Relaxed crystal structures

GaS2 (P-1), relaxed in HSE06:
{"group": "P-1", "cell": {"a": 3.694, "b": 6.027, "c": 7.517, "alpha": 102.43, "beta": 96.26, "gamma": 98.79}, "sites": [["Ga", "2i", 0.2047, 0.485, 0.3302], ["S", "2i", 0.1522, 0.6475, 0.0942], ["S", "2i", 0.341, 0.7365, 0.6249]]}

GaS2 (P-1), relaxed in r2SCAN:
{"group": "P-1", "cell": {"a": 3.691, "b": 5.336, "c": 7.505, "alpha": 101.71, "beta": 96.66, "gamma": 96.67}, "sites": [["Ga", "2i", 0.2073, 0.4895, 0.3304], ["S", "2i", 0.1476, 0.6679, 0.09], ["S", "2i", 0.3241, 0.7619, 0.6257]]}

Ga2S3 (Cc), relaxed in HSE06:
{"group": "Cc", "cell": {"a": 11.347, "b": 6.499, "c": 7.076, "beta": 121.17}, "sites": [["Ga", "4a", 0, 0.0651, 0], ["Ga", "4a", 0.1589, 0.4024, 0.4894], ["S", "4a", 0.0325, 0.4104, 0.1069], ["S", "4a", 0.2001, 0.0915, 0.6345], ["S", "4a", 0.3633, 0.417, 0.1173]]}

CdGa2S4 (I-4), relaxed in HSE06:
{"group": "I-4", "cell": {"a": 5.608, "c": 10.284}, "sites": [["Cd", "2a", 0, 0, 0], ["Ga", "2b", 0, 0, 0.5], ["Ga", "2c", 0, 0.5, 0.25], ["S", "8g", 0.2352, 0.2257, 0.6342]]}

Cu2GaS3 (Cc), relaxed in HSE06:
{"group": "Cc", "cell": {"a": 6.512, "b": 11.326, "c": 6.426, "beta": 109.51}, "sites": [["Cu", "4a", 0, 0.0822, 0], ["Cu", "4a", 0.0099, 0.2493, 0.4951], ["Ga", "4a", 0.0165, 0.4149, 0.0067], ["S", "4a", 0.3834, 0.0815, 0.1262], ["S", "4a", 0.3825, 0.2494, 0.6195], ["S", "4a", 0.385, 0.4152, 0.1256]]}

Cu3GaS4 (I-42m), relaxed in HSE06:
{"group": "I-42m", "cell": {"a": 5.25, "c": 10.65}, "sites": [["Cu", "2a", 0, 0, 0], ["Cu", "4d", 0, 0.5, 0.25], ["Ga", "2b", 0, 0, 0.5], ["S", "8i", 0.2496, 0.2496, 0.1247]]}
